Relaxed crystal structures

SrNb7O9 (P4/mmm), relaxed in r2SCAN:
{"group": "P4/mmm", "cell": {"a": 4.19, "c": 12.312}, "sites": [["Sr", "1a", 0, 0, 0], ["Nb", "1d", 0.5, 0.5, 0.5], ["Nb", "2h", 0.5, 0.5, 0.1658], ["Nb", "4i", 0, 0.5, 0.3266], ["O", "1c", 0.5, 0.5, 0], ["O", "2e", 0, 0.5, 0.5], ["O", "2g", 0, 0, 0.3329], ["O", "4i", 0, 0.5, 0.1557]]}

BaTa7O9 (P4/mmm), relaxed in r2SCAN:
{"group": "P4/mmm", "cell": {"a": 4.191, "c": 12.404}, "sites": [["Ba", "1a", 0, 0, 0], ["Ta", "1d", 0.5, 0.5, 0.5], ["Ta", "2h", 0.5, 0.5, 0.1697], ["Ta", "4i", 0, 0.5, 0.3284], ["O", "1c", 0.5, 0.5, 0], ["O", "2e", 0, 0.5, 0.5], ["O", "2g", 0, 0, 0.336], ["O", "4i", 0, 0.5, 0.1593]]}

RaNb7O9 (P4/mmm), relaxed in r2SCAN:
{"group": "P4/mmm", "cell": {"a": 4.209, "c": 12.529}, "sites": [["Ra", "1a", 0, 0, 0], ["Nb", "1d", 0.5, 0.5, 0.5], ["Nb", "2h", 0.5, 0.5, 0.1704], ["Nb", "4i", 0, 0.5, 0.3297], ["O", "1c", 0.5, 0.5, 0], ["O", "2e", 0, 0.5, 0.5], ["O", "2g", 0, 0, 0.3356], ["O", "4i", 0, 0.5, 0.1639]]}

SrTa7O9 (P4/mmm), relaxed in r2SCAN:
{"group": "P4/mmm", "cell": {"a": 4.181, "c": 12.276}, "sites": [["Sr", "1a", 0, 0, 0], ["Ta", "1d", 0.5, 0.5, 0.5], ["Ta", "2h", 0.5, 0.5, 0.1669], ["Ta", "4i", 0, 0.5, 0.3265], ["O", "1c", 0.5, 0.5, 0], ["O", "2e", 0, 0.5, 0.5], ["O", "2g", 0, 0, 0.3346], ["O", "4i", 0, 0.5, 0.1541]]}

KNb7O9 (P4/mmm), relaxed in r2SCAN:
{"group": "P4/mmm", "cell": {"a": 4.18, "c": 12.435}, "sites": [["K", "1a", 0, 0, 0], ["Nb", "1d", 0.5, 0.5, 0.5], ["Nb", "2h", 0.5, 0.5, 0.1607], ["Nb", "4i", 0, 0.5, 0.3272], ["O", "1c", 0.5, 0.5, 0], ["O", "2e", 0, 0.5, 0.5], ["O", "2g", 0, 0, 0.3338], ["O", "4i", 0, 0.5, 0.1616]]}
